Relaxed structures from a DFT study of tBuSH adsorbed on α-cristobalite SiO2(101) with 4.9 single silanols per nm²

They can include metastable forms and reference structures, such as a clean host or a free molecule. Learned potentials proposed many of the starting structures, and made any amorphous part.

A slab (C4H26O64SSi32), relaxed in r2SCAN+rVV10 with the first 40 atoms held:
127
Lattice="12.8567 0 0 -2.0524 12.6918 0 0 0 29" pbc="T T F"
H 7.08 2.814 5
H 3.353 5.987 5
H -0.375 9.16 5
H 8.755 12.333 5
H 1.73 0.184 5.474
H 10.859 3.357 5.474
H 7.132 6.53 5.474
H 3.405 9.703 5.474
O 5.86 1.102 6.332
O 2.133 4.275 6.332
O 11.262 7.448 6.332
O 7.535 10.621 6.332
Si 6.589 2.542 6.355
Si 2.862 5.715 6.355
Si -0.866 8.888 6.355
Si 8.264 12.061 6.355
Si 2.254 0.294 6.843
O 9.267 0.518 6.773
Si 11.383 3.467 6.843
O 5.539 3.691 6.773
Si 7.656 6.64 6.843
O 1.812 6.864 6.773
Si 3.929 9.813 6.843
O 10.941 10.037 6.773
O 0 2.816 6.898
O 9.129 5.989 6.898
O 5.402 9.162 6.898
O 1.675 12.335 6.898
Si 5.232 0.017 7.345
O 2.383 1.84 7.29
Si 1.505 3.19 7.345
O 11.512 5.013 7.29
Si 10.634 6.363 7.345
O 7.785 8.186 7.29
Si 6.907 9.536 7.345
O 4.058 11.358 7.29
O 7.806 2.577 7.414
O 4.078 5.75 7.414
O 0.351 8.923 7.414
O 9.48 12.096 7.414
Si 10.776 11.238 7.848
Si 9.107 1.72 7.853
O 10.409 2.676 7.863
Si 5.377 4.892 7.855
O 6.681 5.846 7.864
Si 1.649 8.067 7.856
O 2.955 9.017 7.864
O -0.774 12.188 7.866
O 5.271 0.633 8.834
O 1.531 3.822 8.828
O 10.671 7.006 8.821
O 6.919 10.168 8.829
O 10.534 10.661 9.336
O 8.934 1.159 9.357
O 5.182 4.329 9.359
O 1.44 7.523 9.364
O 0.107 2.121 10.238
O 9.201 5.321 10.198
Si 9.987 6.736 10.249
O 1.748 11.661 10.243
Si 4.611 0.375 10.28
Si 0.873 3.55 10.27
O 5.472 8.499 10.251
Si 6.257 9.918 10.276
O 3.594 1.592 10.594
O -0.162 4.742 10.613
O 8.959 7.932 10.583
O 5.247 11.126 10.627
Si 9.401 1.371 10.894
Si 5.65 4.525 10.899
Si 1.906 7.701 10.906
Si 11.038 10.833 10.862
O -0.347 10.196 11.025
O 7.131 3.929 11.13
O 3.381 7.092 11.118
O 10.872 0.759 11.15
O 9.516 2.937 11.282
O 5.75 6.087 11.3
O -1.684 12.388 11.278
O 5.757 0.379 11.417
Si 12.427 1.097 11.382
O 2.031 3.569 11.399
Si 8.676 4.31 11.359
O 11.138 6.738 11.387
Si 4.922 7.471 11.385
O 2.002 9.252 11.359
O 7.426 9.917 11.394
Si 1.172 10.642 11.365
Si 3.355 2.702 11.749
Si -0.398 5.874 11.747
Si 8.738 9.043 11.741
O 8.341 0.601 11.831
O 4.613 3.715 11.842
O 0.867 6.876 11.836
O 10.011 10.039 11.83
Si 5.055 12.25 11.788
O -0.179 1.782 12.842
O 8.895 5.049 12.802
O 5.078 8.169 12.848
O 1.319 11.442 12.767
H 3.355 1.046 13.24
H 0.737 1.758 13.153
O 3.017 1.948 13.154
H 9.792 4.994 13.158
O -0.746 5.159 13.171
H 8.625 7.344 13.187
H 5.974 8.24 13.2
O 8.438 8.292 13.157
O 4.954 11.566 13.248
H -0.403 4.27 13.311
H 4.613 10.667 13.294
H -0.611 8.805 13.365
H 1.263 10.947 13.617
H -1.097 11.244 13.935
H 10.817 8.277 14.25
C -0.978 8.509 14.349
H -0.453 7.604 14.662
H 10.289 10.72 14.76
C -1.499 10.908 14.892
C -0.817 9.631 15.37
S 1.018 9.892 15.501
H -1.382 11.714 15.619
H 0.979 10.984 16.285
H 10.423 9.012 16.642
C -1.361 9.204 16.728
H -0.872 8.295 17.079
H -1.217 9.986 17.476

A slab (C4H26O64SSi32), relaxed in r2SCAN+rVV10 with the first 40 atoms held:
127
Lattice="12.8567 0 0 -2.0524 12.6918 0 0 0 29" pbc="T T F"
H 7.08 2.814 5
H 3.353 5.987 5
H -0.375 9.16 5
H 8.755 12.333 5
H 1.73 0.184 5.474
H 10.859 3.357 5.474
H 7.132 6.53 5.474
H 3.405 9.703 5.474
O 5.86 1.102 6.332
O 2.133 4.275 6.332
O 11.262 7.448 6.332
O 7.535 10.621 6.332
Si 6.589 2.542 6.355
Si 2.862 5.715 6.355
Si -0.866 8.888 6.355
Si 8.264 12.061 6.355
Si 2.254 0.294 6.843
O 9.267 0.518 6.773
Si 11.383 3.467 6.843
O 5.539 3.691 6.773
Si 7.656 6.64 6.843
O 1.812 6.864 6.773
Si 3.929 9.813 6.843
O 10.941 10.037 6.773
O 0 2.816 6.898
O 9.129 5.989 6.898
O 5.402 9.162 6.898
O 1.675 12.335 6.898
Si 5.232 0.017 7.345
O 2.383 1.84 7.29
Si 1.505 3.19 7.345
O 11.512 5.013 7.29
Si 10.634 6.363 7.345
O 7.785 8.186 7.29
Si 6.907 9.536 7.345
O 4.058 11.358 7.29
O 7.806 2.577 7.414
O 4.078 5.75 7.414
O 0.351 8.923 7.414
O 9.48 12.096 7.414
Si 1.646 8.064 7.849
Si 9.106 1.72 7.854
O 10.408 2.675 7.863
Si 5.376 4.892 7.853
O 6.679 5.847 7.865
O 2.954 9.014 7.866
Si 10.783 11.239 7.852
O -0.774 12.197 7.863
O 5.257 0.671 8.814
O 1.538 3.836 8.82
O 10.672 7.006 8.82
O 6.897 10.142 8.847
O 1.409 7.484 9.337
O 8.931 1.159 9.36
O 5.179 4.318 9.351
O 10.617 10.672 9.356
O 0.082 2.162 10.22
O 9.193 5.349 10.216
O 1.812 11.649 10.229
Si 4.603 0.399 10.257
Si 0.866 3.579 10.257
Si 9.996 6.756 10.256
Si 6.283 9.936 10.329
O 5.472 8.532 10.363
O 3.549 1.579 10.594
O -0.159 4.778 10.594
O 8.986 7.97 10.583
O 5.298 11.162 10.69
Si 9.407 1.384 10.894
Si 5.653 4.505 10.888
Si 1.918 7.661 10.862
Si -1.748 10.887 10.886
O 3.381 7 11.023
O 7.135 3.91 11.111
O -0.274 10.288 11.137
O 10.876 0.768 11.151
O 9.531 2.953 11.264
O 5.75 6.063 11.305
O 2.074 9.218 11.26
O -1.651 12.453 11.271
O 5.766 0.46 11.37
Si 12.426 1.138 11.373
O 2.024 3.589 11.387
Si 8.672 4.316 11.358
O 11.149 6.758 11.388
Si 4.894 7.431 11.394
O 7.483 9.937 11.416
Si 1.284 10.621 11.375
Si 3.335 2.707 11.737
Si -0.391 5.892 11.748
O 4.616 3.691 11.829
O 0.881 6.888 11.837
Si 8.813 9.08 11.751
O 10.064 10.101 11.831
Si 5.032 12.316 11.805
O 8.355 0.628 11.856
O -0.19 1.842 12.828
O 8.853 5.029 12.816
O 1.536 11.304 12.833
O 5.031 8.104 12.867
H 0.723 1.807 13.15
O 2.974 1.992 13.157
H 9.754 5.038 13.168
O -0.731 5.156 13.16
H 8.522 7.401 13.202
O 8.675 8.353 13.196
H 2.45 11.288 13.157
O 4.632 11.716 13.247
H 3.366 1.128 13.329
H -0.424 4.248 13.268
H 4.769 7.594 13.636
H 8.575 11.583 13.58
H 5.277 11.238 13.818
H 9.504 0.12 14.172
H 7.166 9.438 14.346
C 8.3 12.184 14.448
H 11.198 0.146 14.683
H 9.49 9.819 15.214
S 6.539 10.198 15.265
C 7.976 11.311 15.654
C 9.175 10.455 16.042
H 10.011 11.107 16.31
H 8.69 0.069 16.567
C 7.518 12.171 16.828
H 8.944 9.819 16.898
H 10.372 0.17 17.099
H 7.282 11.559 17.7

A slab (C4H26O64SSi32), relaxed in r2SCAN+rVV10 with the first 40 atoms held:
127
Lattice="12.8567 0 0 -2.0524 12.6918 0 0 0 29" pbc="T T F"
H 7.08 2.814 5
H 3.353 5.987 5
H -0.375 9.16 5
H 8.755 12.333 5
H 1.73 0.184 5.474
H 10.859 3.357 5.474
H 7.132 6.53 5.474
H 3.405 9.703 5.474
O 5.86 1.102 6.332
O 2.133 4.275 6.332
O 11.262 7.448 6.332
O 7.535 10.621 6.332
Si 6.589 2.542 6.355
Si 2.862 5.715 6.355
Si -0.866 8.888 6.355
Si 8.264 12.061 6.355
Si 2.254 0.294 6.843
O 9.267 0.518 6.773
Si 11.383 3.467 6.843
O 5.539 3.691 6.773
Si 7.656 6.64 6.843
O 1.812 6.864 6.773
Si 3.929 9.813 6.843
O 10.941 10.037 6.773
O 0 2.816 6.898
O 9.129 5.989 6.898
O 5.402 9.162 6.898
O 1.675 12.335 6.898
Si 5.232 0.017 7.345
O 2.383 1.84 7.29
Si 1.505 3.19 7.345
O 11.512 5.013 7.29
Si 10.634 6.363 7.345
O 7.785 8.186 7.29
Si 6.907 9.536 7.345
O 4.058 11.358 7.29
O 7.806 2.577 7.414
O 4.078 5.75 7.414
O 0.351 8.923 7.414
O 9.48 12.096 7.414
Si 5.374 4.892 7.849
Si 9.103 1.72 7.852
O 10.408 2.671 7.866
O 6.68 5.843 7.865
Si 1.653 8.066 7.852
O 2.954 9.023 7.862
Si 10.779 11.238 7.855
O -0.774 12.192 7.863
O 5.271 0.661 8.821
O 1.516 3.82 8.831
O 10.669 6.979 8.834
O 6.943 10.173 8.825
O 5.135 4.32 9.339
O 8.889 1.155 9.353
O 1.48 7.504 9.355
O 10.586 10.677 9.36
O 5.52 8.473 10.231
O 1.751 11.676 10.205
Si 4.592 0.398 10.253
O 0.069 2.161 10.264
Si 0.861 3.578 10.283
O 9.197 5.333 10.262
Si 10.017 6.731 10.287
Si 6.285 9.9 10.266
O 3.572 1.597 10.593
O -0.146 4.787 10.635
O 9.008 7.954 10.605
O 5.251 11.096 10.604
Si 9.367 1.346 10.886
Si 5.648 4.494 10.863
Si 1.957 7.719 10.889
Si 11.062 10.877 10.897
O 7.118 3.851 11.011
O 10.838 0.727 11.102
O 3.429 7.108 11.137
O -0.316 10.276 11.125
O 9.476 2.9 11.315
O 5.786 6.05 11.276
O 2.074 9.287 11.271
O -1.691 12.44 11.296
O 5.748 0.395 11.388
Si 12.375 1.122 11.384
O 2.033 3.574 11.398
Si 8.636 4.285 11.363
O 11.169 6.735 11.417
Si 4.983 7.447 11.375
O 7.441 9.928 11.397
Si 1.229 10.656 11.358
Si 5.015 12.221 11.742
O 8.33 0.54 11.842
Si 3.349 2.708 11.753
O 4.619 3.708 11.835
Si -0.337 5.915 11.792
O 0.9 6.954 11.832
Si 8.765 9.066 11.755
O 10.025 10.077 11.847
O 8.798 5.016 12.802
O 5.225 8.146 12.831
O 1.444 11.382 12.807
O 12.494 1.806 12.857
H 3.266 1.024 13.218
H 0.524 1.892 13.228
O 3.052 1.964 13.169
H 6.135 8.104 13.159
O 8.417 8.33 13.165
H 2.337 11.318 13.172
O 4.684 11.5 13.166
H 12.03 4.369 13.328
O -0.436 5.245 13.258
H 8.807 7.46 13.312
H 5.003 10.597 13.285
H 6.766 2.173 13.496
H 8.929 4.416 13.572
H 9.299 1.841 14.092
H 6.609 3.844 14.053
C 6.539 2.8 14.361
H 5.502 2.607 14.652
S 9.237 2.792 15.041
H 7.513 0.359 15.17
C 7.467 2.5 15.53
C 7.318 1.055 15.988
H 6.291 0.89 16.329
H 7.35 4.504 16.368
C 7.211 3.468 16.681
H 7.996 0.829 16.81
H 6.178 3.354 17.018
H 7.871 3.266 17.526

A slab (C4H26O64SSi32), relaxed in r2SCAN+rVV10 with the first 40 atoms held:
127
Lattice="12.8567 0 0 -2.0524 12.6918 0 0 0 29" pbc="T T F"
H 7.08 2.814 5
H 3.353 5.987 5
H -0.375 9.16 5
H 8.755 12.333 5
H 1.73 0.184 5.474
H 10.859 3.357 5.474
H 7.132 6.53 5.474
H 3.405 9.703 5.474
O 5.86 1.102 6.332
O 2.133 4.275 6.332
O 11.262 7.448 6.332
O 7.535 10.621 6.332
Si 6.589 2.542 6.355
Si 2.862 5.715 6.355
Si -0.866 8.888 6.355
Si 8.264 12.061 6.355
Si 2.254 0.294 6.843
O 9.267 0.518 6.773
Si 11.383 3.467 6.843
O 5.539 3.691 6.773
Si 7.656 6.64 6.843
O 1.812 6.864 6.773
Si 3.929 9.813 6.843
O 10.941 10.037 6.773
O 0 2.816 6.898
O 9.129 5.989 6.898
O 5.402 9.162 6.898
O 1.675 12.335 6.898
Si 5.232 0.017 7.345
O 2.383 1.84 7.29
Si 1.505 3.19 7.345
O 11.512 5.013 7.29
Si 10.634 6.363 7.345
O 7.785 8.186 7.29
Si 6.907 9.536 7.345
O 4.058 11.358 7.29
O 7.806 2.577 7.414
O 4.078 5.75 7.414
O 0.351 8.923 7.414
O 9.48 12.096 7.414
Si 9.106 1.72 7.854
O 10.408 2.675 7.864
Si 5.377 4.891 7.853
O 6.679 5.848 7.863
Si 1.649 8.064 7.852
O 2.953 9.018 7.864
Si 10.782 11.238 7.852
O -0.775 12.196 7.864
O 5.249 0.668 8.817
O 1.526 3.835 8.822
O 10.659 7.01 8.82
O 6.905 10.163 8.836
O 5.19 4.305 9.347
O 1.436 7.485 9.344
O 8.925 1.156 9.359
O 10.603 10.666 9.353
O 0.07 2.174 10.238
O 9.18 5.353 10.217
O 1.757 11.689 10.241
Si 4.58 0.422 10.258
Si 0.851 3.594 10.261
Si 9.975 6.764 10.253
O 5.453 8.541 10.306
Si 6.25 9.95 10.295
O 3.55 1.625 10.586
O -0.171 4.798 10.592
O 8.957 7.973 10.583
O 5.263 11.179 10.643
Si 9.394 1.383 10.893
Si 5.655 4.527 10.884
Si 1.92 7.688 10.877
Si 11.078 10.877 10.888
O 7.129 3.925 11.145
O 3.382 7.051 11.095
O 10.863 0.772 11.16
O 5.77 6.095 11.24
O 2.057 9.253 11.245
O -0.305 10.282 11.15
O 9.515 2.95 11.263
O -1.68 12.444 11.268
O 5.743 0.467 11.375
Si 12.414 1.138 11.382
O 2.008 3.615 11.392
Si 8.672 4.322 11.368
O 11.126 6.777 11.389
Si 4.913 7.457 11.393
O 7.43 9.956 11.408
Si 1.249 10.643 11.38
Si 3.329 2.746 11.737
Si -0.406 5.919 11.741
Si 8.753 9.088 11.74
O 4.603 3.737 11.828
O 0.861 6.918 11.831
O 10.026 10.082 11.825
Si 5.009 12.312 11.78
O 8.342 0.614 11.852
O -0.194 1.824 12.843
O 8.904 5.031 12.821
O 1.497 11.316 12.842
O 5.035 8.059 12.892
H 0.725 1.802 13.151
O 2.971 2.019 13.152
H 9.812 4.991 13.155
O -0.761 5.191 13.155
H 8.707 7.418 13.234
H 5.918 8.266 13.217
O 8.47 8.351 13.168
H 2.404 11.264 13.18
O 4.623 11.676 13.212
H 3.381 1.166 13.331
H -0.371 4.326 13.32
H 8.027 11.97 13.436
H 5.269 11.179 13.761
H 9.238 10.963 14.252
C 8.62 11.858 14.345
H 11.34 0.03 14.42
H 8.374 0.563 14.827
H 7.376 9.498 14.887
S 6.518 10.396 15.407
C 7.739 11.788 15.583
C 8.954 0.363 15.729
H 9.621 1.211 15.901
H 8.269 0.295 16.577
H 9.147 10.619 16.75
C 8.581 11.548 16.831
H 9.292 12.371 16.953
H 7.957 11.494 17.724
